Relaxed crystal structures

Sr2PtSi3 (Fmmm), relaxed in r2SCAN:
{"group": "Fmmm", "cell": {"a": 8.277, "b": 9.36, "c": 14.313}, "sites": [["Sr", "8f", 0.25, 0.25, 0.25], ["Sr", "8h", 0, 0.2531, 0], ["Pt", "8i", 0, 0, 0.333], ["Si", "8i", 0, 0, 0.1673], ["Si", "16n", 0.2491, 0, 0.4159]]}

SrAgSi (P-6m2), relaxed in PBE:
{"group": "P-6m2", "cell": {"a": 4.417, "c": 4.51}, "sites": [["Sr", "1a", 0, 0, 0], ["Ag", "1d", "1/3", "2/3", 0.5], ["Si", "1f", "2/3", "1/3", 0.5]]}

SrPtSi (P-6m2), relaxed in r2SCAN:
{"group": "P-6m2", "cell": {"a": 4.126, "c": 4.746}, "sites": [["Sr", "1a", 0, 0, 0], ["Pt", "1d", "1/3", "2/3", 0.5], ["Si", "1f", "2/3", "1/3", 0.5]]}

Sr2RuSi3 (Fmmm), relaxed in PBE:
{"group": "Fmmm", "cell": {"a": 8.257, "b": 9.482, "c": 14.426}, "sites": [["Sr", "8f", 0.25, 0.25, 0.25], ["Sr", "8h", 0, 0.2535, 0], ["Ru", "8i", 0, 0, 0.3321], ["Si", "8i", 0, 0, 0.17], ["Si", "16n", 0.2421, 0, 0.4152]]}

Sr4Pt3Si5 (P-6m2), relaxed in r2SCAN:
{"group": "P-6m2", "cell": {"a": 8.247, "c": 4.721}, "sites": [["Sr", "1c", "1/3", "2/3", 0], ["Sr", "3j", 0.8319, 0.1681, 0], ["Pt", "3k", 0.5004, 0.4996, 0.5], ["Si", "1b", 0, 0, 0.5], ["Si", "3k", 0.1653, 0.8347, 0.5], ["Si", "1f", "2/3", "1/3", 0.5]]}

Sr2RhSi3 (Fmmm), relaxed in r2SCAN:
{"group": "Fmmm", "cell": {"a": 8.22, "b": 9.43, "c": 14.294}, "sites": [["Sr", "8f", 0.25, 0.25, 0.25], ["Sr", "8h", 0, 0.2529, 0], ["Rh", "8i", 0, 0, 0.333], ["Si", "8i", 0, 0, 0.1697], ["Si", "16n", 0.2449, 0, 0.4153]]}

Sr2RhSi3 (P6/mmm), relaxed in r2SCAN:
{"group": "P6/mmm", "cell": {"a": 8.266, "c": 4.643}, "sites": [["Sr", "1a", 0, 0, 0], ["Sr", "3f", 0.5, 0, 0], ["Rh", "2d", "1/3", "2/3", 0.5], ["Si", "6m", 0.1691, 0.3382, 0.5]]}

Sr2IrSi3 (P6/mmm), relaxed in r2SCAN:
{"group": "P6/mmm", "cell": {"a": 8.242, "c": 4.709}, "sites": [["Sr", "1a", 0, 0, 0], ["Sr", "3f", 0.5, 0, 0], ["Ir", "2d", "1/3", "2/3", 0.5], ["Si", "6m", 0.1706, 0.3412, 0.5]]}

SrAuSi (P-6m2), relaxed in PBE:
{"group": "P-6m2", "cell": {"a": 4.32, "c": 4.624}, "sites": [["Sr", "1a", 0, 0, 0], ["Au", "1d", "1/3", "2/3", 0.5], ["Si", "1f", "2/3", "1/3", 0.5]]}

SrAuSi (P63/mmc), relaxed in r2SCAN:
{"group": "P6_3/mmc", "cell": {"a": 4.284, "c": 9.257}, "sites": [["Sr", "2a", 0, 0, 0], ["Au", "2c", "1/3", "2/3", 0.25], ["Si", "2d", "1/3", "2/3", 0.75]]}

SrAuSi (P-6m2), relaxed in r2SCAN:
{"group": "P-6m2", "cell": {"a": 4.28, "c": 13.903}, "sites": [["Sr", "2g", 0, 0, 0.1669], ["Sr", "1b", 0, 0, 0.5], ["Au", "1c", "1/3", "2/3", 0], ["Si", "1e", "2/3", "1/3", 0], ["Au", "2i", "2/3", "1/3", 0.3327], ["Si", "2h", "1/3", "2/3", 0.3352]]}

SrGaSi (P-6m2), relaxed in PBE:
{"group": "P-6m2", "cell": {"a": 4.216, "c": 4.714}, "sites": [["Sr", "1a", 0, 0, 0], ["Ga", "1d", "1/3", "2/3", 0.5], ["Si", "1f", "2/3", "1/3", 0.5]]}
